Relaxed surfaces of Cr2N (P-31m)

Miller indices refer to the conventional cell with roughly a = 4.8 Å, c = 4.5 Å. A slab's termination, or an adsorbate's site, needn't be the most stable one. Unless it was free, the lattice is the bulk crystal's, which may come from another functional.

A (11-21) slab (60 Cr and 30 N atoms), relaxed in r2SCAN:
90
Lattice="6.7134 0 0 2.6143 12.947 0 0 0 24.9136" pbc="T T F"
N 1.895 1.404 7.383
Cr 5.077 0.322 8.036
Cr 6.407 6.797 8.009
N 6.535 8.74 7.996
N 4.664 10.917 8.028
N 5.187 2.266 8.056
Cr 3.204 2.461 8.061
N 3.337 4.436 8.074
Cr 1.396 4.515 8.141
Cr 4.57 8.853 8.112
Cr 2.733 10.897 8.172
Cr 0.456 2.119 8.284
Cr 5.295 4.22 8.321
Cr 3.462 6.422 8.341
Cr 6.598 10.678 8.328
Cr 8.434 8.584 8.366
Cr 4.734 12.792 8.363
N 6.7 5.299 9.275
N 8.02 11.739 9.259
Cr 4.987 2.111 10.142
Cr 3.271 4.315 10.109
Cr 4.579 10.801 10.135
Cr 1.351 6.413 10.23
Cr 6.291 8.559 10.177
Cr 2.66 12.889 10.194
N 6.967 1.922 10.266
N 3.353 6.279 10.316
N 8.26 8.39 10.305
N 4.663 12.765 10.303
Cr 2.247 1.793 10.436
Cr 5.339 6.112 10.443
Cr 3.55 8.268 10.416
Cr 6.651 12.574 10.429
Cr 7.051 3.866 10.504
Cr 8.361 10.344 10.535
N 3.617 2.86 11.373
N 4.919 9.316 11.387
Cr 6.859 1.807 12.271
Cr 4.989 3.909 12.335
Cr 3.155 6.044 12.318
Cr 8.167 8.277 12.298
Cr 6.286 10.384 12.336
Cr 4.47 12.536 12.318
N 5.147 5.896 12.434
N 6.462 12.371 12.413
N 6.972 3.767 12.48
N 8.272 10.239 12.501
Cr 3.952 1.386 12.615
Cr 2.251 3.618 12.595
Cr 7.13 5.753 12.578
Cr 5.26 7.855 12.642
Cr 3.55 10.073 12.596
Cr 8.448 12.225 12.578
N 0.487 0.347 13.526
N 1.789 6.802 13.54
Cr 5.068 5.796 14.409
Cr 6.373 12.266 14.379
Cr 1.857 1.395 14.498
Cr 6.78 3.551 14.471
Cr 3.159 7.87 14.477
Cr 8.083 10.035 14.484
N 3.86 1.272 14.609
N 2.054 3.384 14.598
N 5.152 7.741 14.647
N 3.357 9.844 14.61
Cr 5.829 1.103 14.737
Cr 4.055 3.25 14.684
Cr 5.36 9.72 14.719
Cr 2.135 5.347 14.804
Cr 7.132 7.551 14.772
Cr 3.441 11.808 14.779
N 5.42 4.363 15.639
N 6.714 10.87 15.655
Cr 3.686 1.079 16.548
Cr 1.944 3.24 16.572
Cr 6.825 5.442 16.592
Cr 4.949 7.543 16.63
Cr 3.287 9.817 16.551
Cr 8.136 11.932 16.586
Cr 5.288 11.713 16.741
Cr 0.836 0.809 16.802
Cr 4.011 5.147 16.773
N 2.069 5.226 16.84
N 5.585 0.923 16.917
Cr 5.713 2.865 16.904
Cr 2.201 7.201 16.853
N 6.933 7.396 16.858
Cr 7.042 9.341 16.877
N 3.357 11.692 16.886
N 3.51 8.257 17.53

A (11-21) slab (60 Cr and 30 N atoms), relaxed in r2SCAN with the first 36 atoms held:
90
Lattice="6.7134 0 0 2.6143 12.947 0 0 0 24.0348" pbc="T T F"
Cr 1.436 2.908 10.145
Cr 2.743 9.382 10.145
Cr 3.172 0.682 10.186
Cr 6.282 5.014 10.205
Cr 4.48 7.156 10.186
Cr 7.589 11.487 10.205
N 5.159 0.516 10.312
N 1.555 4.862 10.348
N 6.466 6.989 10.312
N 2.862 11.336 10.348
Cr 0.432 0.364 10.455
Cr 5.277 2.47 10.515
Cr 3.541 4.696 10.474
Cr 1.739 6.838 10.455
Cr 6.585 8.944 10.515
Cr 4.848 11.169 10.474
N 1.802 1.428 11.393
N 3.109 7.901 11.393
Cr 5.04 0.385 12.272
Cr 3.172 2.491 12.332
Cr 1.37 4.633 12.313
Cr 6.347 6.859 12.272
Cr 4.48 8.964 12.332
Cr 2.678 11.106 12.313
N 3.357 4.466 12.439
N 4.664 10.94 12.439
N 5.159 2.339 12.475
N 6.466 8.813 12.475
Cr 7.145 2.173 12.6
Cr 5.343 4.315 12.581
Cr 3.475 6.421 12.641
Cr 8.452 8.646 12.6
Cr 6.65 10.788 12.581
Cr 4.782 12.894 12.641
N 6.713 5.378 13.52
N 8.021 11.852 13.52
N 0.083 0.007 7.405
N 1.39 6.481 7.405
N 3.378 0.87 8.098
Cr 1.396 1.054 8.089
N 1.537 3.04 8.067
Cr 4.566 5.403 8.058
N 4.685 7.343 8.098
Cr 2.703 7.527 8.089
N 2.844 9.513 8.067
Cr 5.873 11.877 8.058
Cr 6.307 3.104 8.169
Cr 7.614 9.577 8.169
Cr 5.362 0.701 8.317
Cr 6.669 7.175 8.317
Cr 3.487 2.811 8.359
Cr 1.63 4.926 8.397
Cr 4.795 9.285 8.359
Cr 2.937 11.4 8.397
N 4.895 3.891 9.287
N 6.203 10.365 9.287
Cr 3.264 4.356 14.401
Cr 4.572 10.83 14.401
Cr 4.973 2.123 14.478
Cr 1.363 6.435 14.494
Cr 6.28 8.596 14.478
Cr 2.67 12.908 14.494
N 6.961 1.948 14.6
N 3.366 6.31 14.628
N 8.268 8.421 14.6
N 4.673 12.784 14.628
Cr 2.258 1.822 14.703
Cr 5.335 6.146 14.738
Cr 3.566 8.295 14.703
Cr 6.642 12.62 14.738
Cr 7.053 3.907 14.796
Cr 8.36 10.38 14.796
N 3.612 2.951 15.664
N 4.919 9.425 15.664
Cr 6.864 1.826 16.574
Cr 5.027 4.029 16.593
Cr 3.194 6.116 16.563
Cr 8.171 8.299 16.574
Cr 6.334 10.502 16.593
Cr 4.502 12.589 16.563
Cr 2.19 3.796 16.773
N 6.971 3.797 16.84
Cr 7.057 5.848 16.793
Cr 3.497 10.27 16.773
N 8.278 10.271 16.84
Cr 8.364 12.321 16.793
Cr 3.911 1.44 16.909
N 5.098 5.971 16.93
Cr 5.219 7.914 16.909
N 6.405 12.444 16.93

A (10-11) slab (48 Cr and 24 N atoms), relaxed in r2SCAN with the first 30 atoms held:
72
Lattice="6.7134 0 0 3.1093 8.9732 0 0 0 25.9957" pbc="T T F"
Cr 4.036 0.678 10.596
Cr 2.234 5.165 10.596
N 5.406 2.06 10.918
N 3.604 6.546 10.918
Cr 6.777 3.441 11.241
Cr 4.975 7.928 11.241
N 2.05 3.375 11.438
N 6.961 7.862 11.438
Cr 4.036 3.288 11.628
Cr 8.947 7.775 11.628
Cr 1.931 1.558 12.186
Cr 6.842 6.045 12.186
Cr 5.772 1.348 12.719
Cr 3.97 5.834 12.719
Cr 1.865 4.105 13.277
Cr 6.777 8.591 13.277
N 3.852 4.018 13.466
N 8.763 8.504 13.466
Cr 5.838 3.952 13.664
Cr 4.036 8.438 13.664
N 2.297 0.846 13.987
N 7.208 5.333 13.987
Cr 3.667 2.228 14.309
Cr 8.579 6.714 14.309
N 5.654 2.162 14.507
N 3.852 6.648 14.507
Cr 0.927 2.075 14.696
Cr 5.838 6.561 14.696
Cr 5.535 0.345 15.255
Cr 3.733 4.831 15.255
Cr 3.228 2.002 7.339
Cr 8.139 6.489 7.339
N 5.11 1.852 7.391
N 3.308 6.339 7.391
Cr 7.069 1.856 7.627
Cr 5.267 6.343 7.627
N 1.795 3.276 7.797
N 6.706 7.763 7.797
Cr 4.994 0.135 8.287
Cr 3.192 4.621 8.287
N 0.249 0.066 8.415
N 5.16 4.553 8.415
Cr 2.24 0.004 8.542
Cr 7.152 4.49 8.542
Cr 5.059 2.769 9.09
Cr 3.257 7.256 9.09
Cr 2.128 2.559 9.642
Cr 7.039 7.046 9.642
Cr 6.783 0.813 10.239
Cr 4.981 5.299 10.239
N 2.059 0.733 10.396
N 6.971 5.219 10.396
Cr 2.652 0.131 15.785
Cr 7.563 4.617 15.785
Cr 5.482 2.871 16.401
Cr 3.68 7.358 16.401
N 7.468 2.797 16.576
N 5.666 7.284 16.576
Cr 2.741 2.711 16.78
Cr 7.652 7.198 16.78
N 4.083 4.118 17
N 8.995 8.605 17
Cr 0.596 0.964 17.34
Cr 5.507 5.451 17.34
N 2.571 0.966 17.614
N 7.482 5.453 17.614
Cr 4.505 0.868 17.657
Cr 2.703 5.355 17.657
Cr 7.291 3.675 18.367
Cr 5.489 8.162 18.367
Cr 4.378 3.549 18.946
Cr 9.29 8.036 18.946

A (21-31) slab (84 Cr and 42 N atoms), relaxed in r2SCAN:
126
Lattice="10.3621 0 0 -4.7315 11.9481 0 0 0 24.9129" pbc="T T F"
Cr 6.531 1.61 7.433
Cr -1.016 7.584 7.433
N 8.431 1.034 7.554
N 0.884 7.008 7.554
Cr 0.309 5.106 7.707
Cr 3.125 11.08 7.707
Cr 8.99 2.889 7.802
Cr 1.443 8.863 7.802
N 5.223 2.876 8.047
N -2.324 8.85 8.047
Cr 1.517 2.693 8.118
N 2.181 4.515 8.093
Cr 4.332 8.667 8.118
N 4.996 10.489 8.093
Cr 10.148 0.446 8.311
Cr 2.601 6.42 8.311
Cr 2.52 0.109 8.762
Cr 3.892 3.945 8.789
Cr 5.335 6.083 8.762
Cr -3.655 9.919 8.789
Cr 6.568 3.716 9.145
Cr -0.979 9.69 9.145
N 7.163 5.589 9.153
N -0.384 11.563 9.153
Cr 4.833 1.475 9.381
Cr -2.714 7.449 9.381
N 1.158 1.306 9.495
N 3.974 7.28 9.495
Cr 7.871 1.224 9.567
Cr -1.359 5.056 9.631
Cr 0.324 7.198 9.567
Cr 1.456 11.03 9.631
N 8.413 3.142 9.659
N 0.866 9.116 9.659
Cr 1.396 4.644 10.103
Cr 4.211 10.618 10.103
Cr -0.162 2.518 10.276
Cr 2.653 8.492 10.276
Cr 2.527 2.173 10.677
N 3.197 4.035 10.691
Cr 5.343 8.147 10.677
N 6.012 10.009 10.691
Cr 3.69 5.932 10.841
Cr -3.857 11.906 10.841
N -0.001 5.804 10.913
N 2.815 11.778 10.913
Cr 6.647 5.675 11.097
Cr -0.9 11.649 11.097
N 4.354 1.594 11.271
Cr 5.005 3.485 11.284
N 7.17 7.568 11.271
Cr -2.542 9.459 11.284
Cr 7.733 3.147 11.589
Cr 0.186 9.121 11.589
Cr 6.199 1.005 11.758
Cr -1.348 6.979 11.758
Cr 8.915 0.649 12.121
Cr 1.368 6.623 12.121
N -0.811 2.547 12.166
N 2.004 8.521 12.166
Cr -0.276 4.445 12.299
Cr 2.539 10.419 12.299
N 6.364 4.298 12.456
N -1.183 10.272 12.456
Cr 2.642 4.151 12.614
Cr 5.458 10.125 12.614
N 0.362 0.075 12.746
N 3.177 6.049 12.746
Cr 0.998 1.972 12.792
Cr 3.813 7.946 12.792
Cr 3.713 1.616 13.155
Cr 6.529 7.59 13.155
Cr 4.995 5.448 13.324
Cr -2.552 11.422 13.324
N 5.558 1.027 13.642
Cr 7.723 5.11 13.629
N -1.989 7.002 13.642
Cr 0.176 11.084 13.629
Cr 6.081 2.921 13.816
Cr -1.466 8.895 13.816
N 2.366 2.791 14
N 5.182 8.765 14
Cr 9.038 2.664 14.072
Cr 1.491 8.638 14.072
Cr 7.385 0.448 14.236
N -0.831 4.56 14.221
Cr -0.162 6.422 14.236
N 1.984 10.534 14.221
Cr 10.075 0.104 14.637
Cr 2.528 6.078 14.637
Cr 0.97 3.951 14.81
Cr 3.785 9.925 14.81
Cr 2.042 1.397 15.346
Cr 3.725 3.54 15.282
N 4.315 5.453 15.254
Cr 4.857 7.371 15.346
Cr 6.54 9.514 15.282
N -3.232 11.427 15.254
N 8.754 1.315 15.418
N 1.208 7.289 15.418
Cr 5.08 1.146 15.532
Cr -2.467 7.12 15.532
N 5.565 3.006 15.76
Cr 6.16 4.879 15.768
N -1.981 8.98 15.76
Cr -1.387 10.853 15.768
Cr -1.526 4.65 16.124
Cr 1.289 10.624 16.124
Cr 7.393 2.512 16.151
Cr -0.154 8.487 16.151
Cr -0.236 2.175 16.602
Cr 2.58 8.149 16.602
N 0.185 4.081 16.82
Cr 0.849 5.903 16.795
N 3 10.055 16.82
Cr 3.664 11.877 16.795
N 7.505 5.72 16.866
N -0.042 11.694 16.866
Cr 3.738 5.706 17.111
Cr -3.809 11.68 17.111
Cr 2.056 3.489 17.206
Cr 4.872 9.463 17.206
N 1.481 1.587 17.359
N 4.297 7.561 17.359
Cr 3.382 1.011 17.48
Cr 6.197 6.986 17.48

A (10-10) slab (48 Cr and 24 N atoms, net moment 3.8 μB), relaxed in r2SCAN:
72
Lattice="4.8866 0 0 0.1301 9.0668 0 0 0 30.9689" pbc="T T F"
N 0.065 4.533 7.01
Cr 1.551 3.432 7.241
Cr 3.465 5.635 7.241
Cr 0.976 1.04 8.524
N 2.515 2.303 8.466
Cr 4.082 3.469 8.483
Cr 0.934 5.598 8.483
N 2.502 6.763 8.466
Cr 4.041 8.027 8.524
Cr 3.314 1.111 9.821
N 0.059 2.246 9.845
N 4.958 6.821 9.845
Cr 1.703 7.956 9.821
Cr 1.643 3.437 9.901
Cr 3.373 5.63 9.901
N 2.443 0 11.252
Cr 0.878 1.192 11.313
Cr 4.081 3.346 11.299
N 2.508 4.533 11.301
Cr 0.936 5.721 11.299
Cr 4.139 7.875 11.313
Cr 3.308 1.072 12.693
N 0.032 2.263 12.72
Cr 1.641 3.455 12.705
Cr 3.376 5.612 12.705
N 0.098 6.803 12.72
Cr 1.708 7.995 12.693
Cr 0.874 1.078 14.087
N 2.478 2.264 14.064
Cr 4.077 3.456 14.079
Cr 0.939 5.611 14.079
N 2.539 6.803 14.064
Cr 4.143 7.988 14.087
N 0 0 15.487
Cr 3.311 1.187 15.486
Cr 1.641 3.347 15.483
N 0.065 4.533 15.482
Cr 3.376 5.72 15.483
Cr 1.706 7.88 15.486
Cr 0.874 1.078 16.89
N 2.473 2.269 16.905
Cr 4.078 3.455 16.882
Cr 0.939 5.612 16.882
N 2.543 6.797 16.905
Cr 4.142 7.989 16.89
N 0.033 2.27 18.249
N 0.097 6.797 18.249
Cr 3.311 1.078 18.264
Cr 1.643 3.462 18.276
Cr 3.373 5.605 18.276
Cr 1.706 7.988 18.264
N 2.443 0 19.668
Cr 0.871 1.187 19.67
Cr 4.074 3.342 19.656
N 2.508 4.533 19.717
Cr 0.943 5.725 19.656
Cr 4.146 7.879 19.67
Cr 3.308 1.097 21.067
N 4.893 2.288 21.124
Cr 1.638 3.423 21.148
Cr 3.379 5.644 21.148
N 0.124 6.779 21.124
Cr 1.708 7.97 21.067
Cr 3.976 3.494 22.445
Cr 1.041 5.573 22.445
Cr 0.869 1.064 22.486
N 2.437 2.23 22.503
N 2.58 6.837 22.503
Cr 4.147 8.003 22.486
Cr 3.4 1.101 23.728
Cr 1.616 7.965 23.728
N 0 0 23.959
